Relaxed structures: P41212 TeO2(110) on R-3m RbHoO2(10-14)

1 cell of TeO2(110) on 2 of RbHoO2(10-14), with [1-10] along [1-210]; the film is strained by +2.0% and +0.0% in the plane and +0.4% along its normal. The learned potential PET-MAD placed the film on the substrate, for up to three pairs of terminations. DFT then relaxed up to 6 Å on each side of the interface, with the rest of the substrate held and the rest of the film rigid, and the same atoms of each slab alone.

The interface (16 Ho, 80 O, 16 Rb and 24 Te atoms), relaxed in r2SCAN+rVV10:
136
Lattice="6.891 0 0 0 7.5995 0 0 0 56" pbc="T T F"
Rb 1.731 4.194 7.094
Rb 5.176 4.194 7.094
O 3.442 6.556 7.389
O 6.887 6.556 7.389
Ho 1.721 0.349 7.654
Ho 5.166 0.349 7.654
O 3.443 1.918 7.762
O 6.889 1.918 7.762
O 1.721 0.527 9.834
O 5.167 0.527 9.834
Ho 3.444 2.07 10.041
Ho 6.89 2.07 10.041
Rb 0.003 5.758 10.043
Rb 3.448 5.758 10.043
O 1.721 3.526 10.326
O 5.167 3.526 10.326
O 0 2.098 12.383
O 3.446 2.098 12.383
Ho 1.723 3.588 12.635
Ho 5.168 3.588 12.635
Rb 1.723 7.388 12.635
Rb 5.168 7.388 12.635
O 0 5.078 12.887
O 3.446 5.078 12.887
O 1.723 3.661 14.925
O 5.168 3.661 14.925
Rb 0 1.351 15.177
Rb 3.446 1.351 15.177
Ho 0 5.151 15.177
Ho 3.446 5.151 15.177
O 1.723 6.641 15.429
O 5.168 6.641 15.429
O 0 5.223 17.468
O 3.446 5.223 17.468
Rb 1.723 2.913 17.72
Rb 5.168 2.913 17.72
Ho 1.723 6.713 17.72
Ho 5.168 6.713 17.72
O 0 0.603 17.971
O 3.446 0.603 17.971
O 1.723 6.785 20.01
O 5.168 6.785 20.01
Ho 0 0.675 20.262
Ho 3.446 0.675 20.262
Rb 0 4.475 20.262
Rb 3.446 4.475 20.262
O 1.723 2.165 20.514
O 5.168 2.165 20.514
O 3.447 0.76 22.544
O 6.887 0.753 22.545
Ho 1.72 2.192 22.768
Ho 5.17 2.227 22.813
Rb 1.727 6.103 22.842
Rb 5.159 6.162 22.94
O 3.438 3.724 23.059
O 6.885 3.741 23.068
O 5.181 2.391 25.037
O 1.695 2.296 25.058
Ho 0.09 3.736 25.28
Ho 3.341 3.766 25.258
O 1.722 5.226 25.399
Rb 0.172 0.048 25.942
Rb 3.596 0.301 26.106
O 5.137 5.286 26.128
O 3.363 2.898 27.38
O 6.746 3.721 27.672
Te 5.292 4.805 28.004
O 6.223 6.533 28.546
Te 2.125 2.616 28.718
O 2.436 4.252 29.575
O 3.32 1.47 29.676
O 5.866 4.768 30.398
Te 6.335 6.538 30.551
O 4.337 6.964 31.102
O 1.342 6.01 31.324
Te 3.12 0.743 31.634
Te 2.6 4.608 31.633
Te 6.281 2.618 31.866
O 1.486 3.099 31.904
O 4.249 2.16 32.158
O 6.763 1.176 32.981
O 5.934 4.035 33.015
O 3.301 0.155 33.648
O 2.446 4.948 33.692
O 4.954 5.937 34.669
O 0.808 6.822 34.673
Te 2.88 6.378 34.866
Te 6.536 0.677 35.038
Te 6.113 4.483 35.039
Te 2.879 2.575 35.211
O 0.804 2.132 35.404
O 4.95 3.028 35.403
O 3.252 1.111 36.359
O 2.489 4.021 36.375
O 6.726 0.225 37.096
O 5.949 4.919 37.106
O 1.508 5.937 38.06
O 4.254 6.822 38.065
Te 6.325 6.378 38.257
Te 3.091 0.677 38.43
Te 2.667 4.483 38.431
Te 6.325 2.575 38.602
O 4.25 2.132 38.795
O 1.504 3.028 38.794
O 6.697 1.111 39.75
O 5.935 4.021 39.767
O 3.28 0.225 40.487
O 2.504 4.919 40.497
O 4.954 5.937 41.451
O 0.808 6.822 41.456
Te 2.88 6.378 41.648
Te 6.536 0.677 41.821
Te 6.113 4.483 41.822
Te 2.879 2.575 41.993
O 0.804 2.132 42.187
O 4.95 3.028 42.185
O 3.279 1.097 43.107
O 2.509 3.945 43.246
O 6.67 0.157 43.866
O 5.812 4.933 43.886
O 1.436 5.869 44.768
O 4.204 6.927 45.01
Te 6.306 6.337 45.082
Te 3.036 0.806 45.195
Te 2.698 4.537 45.288
O 4.254 2.227 45.447
Te 6.303 2.76 45.391
O 1.522 3.149 45.774
O 6.66 1.149 46.603
O 5.882 4.08 46.562
O 3.023 0.729 47.322
O 2.614 5.402 47.31
O 5.126 6.84 48.188
Te 6.272 0.717 48.427
Te 2.968 6.827 48.433
O 0.88 7.266 48.789

The strained slab of P41212 TeO2(110) alone (48 O and 24 Te atoms), relaxed in r2SCAN+rVV10:
72
Lattice="6.891 0 0 0 7.5995 0 0 0 34.56" pbc="T T F"
O 4.8 3.434 6.966
Te 2.721 2.988 7.299
Te 6.297 4.479 7.293
O 0.567 3.024 7.472
O 3.041 1.551 8.402
O 2.65 4.474 8.413
O 6.695 0.208 9.108
O 5.955 4.906 9.115
O 4.164 6.914 9.947
O 1.434 5.987 10.28
Te 6.285 6.532 10.311
Te 2.989 0.696 10.433
Te 2.643 4.567 10.537
Te 6.265 2.515 10.643
O 1.475 3.095 10.71
O 4.239 2.034 10.922
O 6.751 1.101 11.819
O 5.894 3.925 11.844
O 3.17 0.11 12.47
O 2.408 4.867 12.605
O 4.88 5.9 13.522
O 0.734 6.785 13.527
Te 2.806 6.341 13.719
Te 6.462 0.641 13.892
Te 6.039 4.446 13.893
Te 2.805 2.538 14.064
O 0.73 2.096 14.258
O 4.876 2.991 14.256
O 3.178 1.074 15.212
O 2.415 3.984 15.229
O 6.652 0.188 15.95
O 5.875 4.882 15.959
O 1.435 5.9 16.913
O 4.18 6.785 16.918
Te 6.251 6.341 17.111
Te 3.017 0.641 17.283
Te 2.593 4.446 17.284
Te 6.251 2.538 17.456
O 4.176 2.096 17.649
O 1.431 2.991 17.648
O 6.624 1.074 18.603
O 5.861 3.984 18.62
O 3.206 0.188 19.341
O 2.43 4.882 19.35
O 4.88 5.9 20.305
O 0.734 6.785 20.309
Te 2.806 6.341 20.502
Te 6.462 0.641 20.674
Te 6.039 4.446 20.675
Te 2.805 2.538 20.847
O 0.73 2.096 21.04
O 4.876 2.991 21.039
O 3.205 1.061 21.961
O 2.435 3.908 22.099
O 6.596 0.12 22.719
O 5.738 4.896 22.739
O 1.362 5.832 23.622
Te 6.232 6.301 23.936
O 4.13 6.89 23.864
Te 2.962 0.77 24.049
Te 2.624 4.501 24.142
Te 6.229 2.724 24.244
O 4.18 2.19 24.3
O 1.448 3.112 24.627
O 5.808 4.044 25.415
O 6.586 1.113 25.456
O 2.95 0.693 26.175
O 2.54 5.366 26.163
O 5.052 6.804 27.041
Te 6.199 0.681 27.28
Te 2.894 6.791 27.287
O 0.807 7.229 27.643
